Relaxed structures from a DFT study of an ordered monolayer of the alkene C8H8 (Si-H* + R-CH=CH2 → Si-CH2CH2R*, R = phenyl) on Si(100)-(2×1), with one H on each dimer atom; 3.38 molecules per nm², 2 per cell

They can include metastable forms, forms that only their symmetry keeps from distorting, and reference structures, such as a clean host or a free molecule. Many lattices were held, and may come from another functional. Learned potentials proposed many of the starting structures, and made any amorphous part.

A slab (16 C, 28 H and 28 Si atoms), relaxed in rev-vdW-DF2 with the first 16 atoms held:
72
Lattice="5.4358 -5.4358 0 5.4358 5.4358 0 0 0 36" pbc="T T F"
H 3.521 -1.914 1
H 4.632 -0.804 1
H 0.806 0.806 1.006
H 6.239 0.804 1
H 1.912 1.912 1.006
H 7.35 1.914 1
H 3.524 3.523 1.006
H 4.63 4.63 1.006
Si 2.718 -2.718 1.928
Si 0 0 1.928
Si 5.436 0 1.928
Si 2.718 2.718 1.928
Si 4.077 -4.077 3.287
Si 1.359 -1.359 3.287
Si 6.795 -1.359 3.287
Si 4.077 1.359 3.287
Si 5.413 -2.692 4.659
Si 2.74 -0.026 4.659
Si 8.129 0.022 4.656
Si 5.461 2.696 4.662
Si 9.51 -1.356 5.948
Si 1.359 1.36 5.946
Si 4.078 -1.359 6.114
Si 6.798 1.355 6.111
Si 5.423 -5.421 7.277
Si 2.725 2.71 7.277
Si 5.438 -0.001 7.527
Si 8.159 2.711 7.523
Si 6.707 4.147 8.749
Si 4.155 -4.145 8.81
Si 6.865 -1.453 8.772
Si 4.017 1.443 8.792
Si 8.65 -0.523 10.006
Si 2.211 0.49 9.982
Si 4.955 3.228 10.043
Si 5.949 -3.219 10.055
H 8.199 -0.156 11.397
H 2.593 0.063 11.382
H 6.18 1.843 11.683
C 5.572 2.762 11.789
C 5.608 -2.775 11.883
H 4.885 -1.94 11.943
H 6.267 3.549 12.138
H 6.562 -2.391 12.293
H 5.625 -4.9 12.374
H 9.476 1.304 12.544
H 3.73 1.814 12.45
C 5.118 -3.978 12.721
C 4.467 2.539 12.841
H 3.926 3.486 13.019
H 5.026 -0.043 13.492
H 2.049 1.162 14.024
C 5.05 2.023 14.134
C 5.376 -3.817 14.2
C 5.308 0.653 14.29
C 6.674 -3.995 14.705
H 8.762 2.084 14.717
C 4.348 -3.482 15.089
H 5.215 3.972 15.061
C 5.412 2.899 15.166
C 5.917 0.164 15.448
H 6.105 -0.907 15.554
C 6.943 -3.836 16.064
C 6.019 2.414 16.327
H 2.526 1.457 16.434
C 4.613 -3.325 16.453
C 6.274 1.048 16.47
C 5.909 -3.5 16.943
H 3.798 -3.065 17.133
H 6.291 3.111 17.124
H 6.75 0.668 17.376
H 6.114 -3.375 18.008

A slab (16 C, 28 H and 28 Si atoms), relaxed in rev-vdW-DF2 with the first 16 atoms held:
72
Lattice="8.1537 -2.7179 0 5.4358 5.4358 0 0 0 36" pbc="T T F"
H 4.632 -0.804 1
H 0.806 0.806 1.006
H 6.239 0.804 1
H 1.912 1.912 1.006
H 7.35 1.914 1
H 3.523 3.524 1.006
H 8.957 3.522 1
H 4.63 4.63 1.006
Si 0 0 1.928
Si 5.436 0 1.928
Si 2.718 2.718 1.928
Si 8.154 2.718 1.928
Si 6.795 -1.359 3.287
Si 4.077 1.359 3.287
Si 9.513 1.359 3.287
Si 6.795 4.077 3.287
Si 2.741 -0.022 4.653
Si 8.131 0.022 4.651
Si 5.459 2.696 4.653
Si 10.849 2.74 4.651
Si 9.515 -1.355 5.939
Si 12.233 1.363 5.939
Si 6.794 1.356 6.096
Si 9.512 4.074 6.095
Si 8.156 -2.713 7.265
Si 10.874 0.005 7.265
Si 5.441 -0.01 7.5
Si 8.16 2.708 7.501
Si 3.998 1.409 8.748
Si 6.716 4.127 8.749
Si 6.871 -1.428 8.769
Si 9.589 1.289 8.769
Si 8.665 -0.501 10.003
Si 2.184 0.5 9.95
Si 11.382 2.217 10.003
Si 4.902 3.217 9.95
H 5.441 -0.63 11.322
H 8.158 2.088 11.321
H 2.506 0.169 11.383
H 5.224 2.887 11.383
H 6.659 1.241 11.647
H 9.377 3.959 11.648
C 8.41 -0.006 11.832
C 11.129 2.712 11.832
C 4.986 -1.38 12.003
C 7.703 1.338 12.002
H 9.424 0.025 12.279
H 12.142 2.742 12.278
H 7.869 -0.808 12.365
H 10.587 1.91 12.364
H 4.246 1.12 12.709
H 6.963 3.838 12.706
C 4.963 -0.799 13.402
C 7.679 1.92 13.401
C 4.526 0.523 13.584
C 7.242 3.242 13.581
H 8.388 0.151 14.427
H 11.108 2.867 14.426
C 5.339 -1.533 14.532
C 8.055 1.186 14.531
C 4.453 1.091 14.854
C 7.168 3.811 14.851
H 4.125 2.128 14.968
H 6.839 4.847 14.965
C 5.271 -0.966 15.807
C 7.986 1.755 15.806
C 4.826 0.344 15.974
C 7.54 3.065 15.972
H 5.565 -1.56 16.676
H 8.278 1.161 16.676
H 4.783 0.79 16.97
H 7.496 3.511 16.968

A slab (16 C, 28 H and 28 Si atoms), relaxed in rev-vdW-DF2 with the first 16 atoms held:
72
Lattice="5.4358 -5.4358 0 5.4358 5.4358 0 0 0 36" pbc="T T F"
H 3.521 -1.914 1
H 4.632 -0.804 1
H 0.806 0.806 1.006
H 6.239 0.804 1
H 1.912 1.912 1.006
H 7.35 1.914 1
H 3.524 3.523 1.006
H 4.63 4.63 1.006
Si 2.718 -2.718 1.928
Si 0 0 1.928
Si 5.436 0 1.928
Si 2.718 2.718 1.928
Si 4.077 -4.077 3.287
Si 1.359 -1.359 3.287
Si 6.795 -1.359 3.287
Si 4.077 1.359 3.287
Si 5.414 -2.694 4.657
Si 2.743 -0.024 4.664
Si 8.128 0.024 4.659
Si 5.458 2.696 4.66
Si 6.795 -4.072 5.95
Si 9.511 -1.357 5.948
Si 4.082 -1.364 6.115
Si 6.792 1.359 6.112
Si 5.433 -5.43 7.276
Si 2.72 2.72 7.285
Si 5.445 -0.008 7.529
Si 8.161 2.707 7.523
Si 6.88 -1.436 8.8
Si 1.287 -1.287 8.761
Si 9.588 1.275 8.797
Si 3.999 1.42 8.781
Si 5.938 -3.221 10.039
Si 2.18 0.516 9.998
Si 4.944 3.21 9.991
Si 8.661 -0.504 10.069
H 4.79 -0.776 11.15
H 3.531 -1.988 11.376
H 2.474 0.186 11.433
H 5.413 2.783 11.359
C 5.52 -2.699 11.833
C 4.459 -1.586 11.829
C 8.261 0.008 11.882
H 8.409 1.101 11.961
H 7.19 -0.168 12.081
H 6.452 -2.356 12.319
H 5.178 -3.575 12.412
H 10.197 -0.672 12.614
H 4.954 0.957 12.668
H 8.878 -1.802 12.902
C 9.136 -0.725 12.918
C 4.128 -0.976 13.172
C 4.446 0.365 13.437
H 3.196 -2.76 13.98
C 3.458 -1.712 14.161
C 9.021 -0.192 14.327
H 6.871 -0.44 14.463
H 0.274 0.175 14.523
C 4.101 0.963 14.653
H 4.353 2.012 14.838
C 7.78 -0.111 14.975
C 10.167 0.235 15.013
C 3.113 -1.12 15.377
C 3.431 0.219 15.627
H 2.588 -1.711 16.131
C 7.687 0.391 16.274
C 10.076 0.738 16.313
H 3.154 0.682 16.577
H 5.544 -4.362 16.828
H 6.709 0.448 16.76
C 8.835 0.818 16.947
H 8.762 1.214 17.963
